Relaxed structures: Ta2Mo5

Biaxial strain was applied to Ta2Mo5 in the (10-10) plane. Positive strain is tensile. Indices refer to the conventional cell of the ordered crystal (R-3m). On the cubic axes of the simpler crystal in which Mo and Ta aren't told apart, (10-10) is of the type {211}. The atoms and the rest of the lattice relaxed, so that the only stress is the imposed one.

Ta2Mo5 (R-3m), relaxed in PBEsol (VASP):
{"group": "R-3m", "cell": {"a": 4.478, "c": 19.247}, "sites": [["Mo", "3a", 0, 0, 0], ["Mo", "6c", 0, 0, 0.1413], ["Mo", "6c", 0, 0, 0.4313], ["Ta", "6c", 0, 0, 0.286]]}

Ta2Mo5 (R-3m), -2% biaxial strain in the (10-10) plane, relaxed in r2SCAN (VASP):
{"group": "C2/m", "cell": {"a": 7.97, "b": 4.417, "c": 6.9, "beta": 113.13}, "sites": [["Mo", "2a", 0, 0, 0], ["Mo", "4i", 0.0679, 0.5, 0.7061], ["Mo", "4i", 0.1414, 0, 0.4234], ["Ta", "4i", 0.2141, 0.5, 0.1416]]}

Ta2Mo5 (R-3m), -2% biaxial strain in the (10-10) plane, relaxed in PBEsol (VASP):
{"group": "C2/m", "cell": {"a": 7.917, "b": 4.389, "c": 6.837, "beta": 113.14}, "sites": [["Mo", "2a", 0, 0, 0], ["Mo", "4i", 0.0681, 0.5, 0.7065], ["Mo", "4i", 0.1415, 0, 0.4239], ["Ta", "4i", 0.2142, 0.5, 0.1421]]}

Ta2Mo5 (R-3m), -1% biaxial strain in the (10-10) plane, relaxed in r2SCAN (VASP):
{"group": "C2/m", "cell": {"a": 7.884, "b": 4.462, "c": 6.937, "beta": 112.48}, "sites": [["Mo", "2a", 0, 0, 0], ["Mo", "4i", 0.0682, 0.5, 0.7058], ["Mo", "4i", 0.1413, 0, 0.4233], ["Ta", "4i", 0.2139, 0.5, 0.1414]]}

Ta2Mo5 (R-3m), -1% biaxial strain in the (10-10) plane, relaxed in PBEsol (VASP):
{"group": "C2/m", "cell": {"a": 7.833, "b": 4.433, "c": 6.876, "beta": 112.51}, "sites": [["Mo", "2a", 0, 0, 0], ["Mo", "4i", 0.0684, 0.5, 0.7063], ["Mo", "4i", 0.1414, 0, 0.4238], ["Ta", "4i", 0.2141, 0.5, 0.142]]}

Ta2Mo5 (R-3m), +1% biaxial strain in the (10-10) plane, relaxed in r2SCAN (VASP):
{"group": "C2/m", "cell": {"a": 7.735, "b": 4.552, "c": 7.023, "beta": 111.38}, "sites": [["Mo", "2a", 0, 0, 0], ["Mo", "4i", 0.0687, 0.5, 0.7053], ["Mo", "4i", 0.1408, 0, 0.4232], ["Ta", "4i", 0.2136, 0.5, 0.1412]]}

Ta2Mo5 (R-3m), +1% biaxial strain in the (10-10) plane, relaxed in PBEsol (VASP):
{"group": "C2/m", "cell": {"a": 7.687, "b": 4.523, "c": 6.962, "beta": 111.44}, "sites": [["Mo", "2a", 0, 0, 0], ["Mo", "4i", 0.0689, 0.5, 0.7058], ["Mo", "4i", 0.1411, 0, 0.4238], ["Ta", "4i", 0.2138, 0.5, 0.1418]]}

Ta2Mo5 (R-3m), +2% biaxial strain in the (10-10) plane, relaxed in r2SCAN (VASP):
{"group": "C2/m", "cell": {"a": 7.67, "b": 4.597, "c": 7.071, "beta": 110.92}, "sites": [["Mo", "2a", 0, 0, 0], ["Mo", "4i", 0.0689, 0.5, 0.705], ["Mo", "4i", 0.1405, 0, 0.4231], ["Ta", "4i", 0.2134, 0.5, 0.1411]]}

Ta2Mo5 (R-3m), +2% biaxial strain in the (10-10) plane, relaxed in PBEsol (VASP):
{"group": "C2/m", "cell": {"a": 7.622, "b": 4.568, "c": 7.009, "beta": 110.98}, "sites": [["Mo", "2a", 0, 0, 0], ["Mo", "4i", 0.0691, 0.5, 0.7056], ["Mo", "4i", 0.1408, 0, 0.4237], ["Ta", "4i", 0.2136, 0.5, 0.1417]]}

Ta2Mo5 (R-3m), +2% biaxial strain in the (10-10) plane, other dimensions held, relaxed in r2SCAN (VASP):
{"group": "C2/m", "cell": {"a": 7.806, "b": 4.597, "c": 7.099, "beta": 111.5}, "sites": [["Mo", "2a", 0, 0, 0], ["Mo", "4i", 0.0686, 0.5, 0.7049], ["Mo", "4i", 0.1408, 0, 0.4229], ["Ta", "4i", 0.2135, 0.5, 0.141]]}

Ta2Mo5 (R-3m), +2% biaxial strain in the (10-10) plane, other dimensions held, relaxed in PBEsol (VASP):
{"group": "C2/m", "cell": {"a": 7.757, "b": 4.568, "c": 7.036, "beta": 111.56}, "sites": [["Mo", "2a", 0, 0, 0], ["Mo", "4i", 0.0688, 0.5, 0.7055], ["Mo", "4i", 0.141, 0, 0.4236], ["Ta", "4i", 0.2138, 0.5, 0.1417]]}
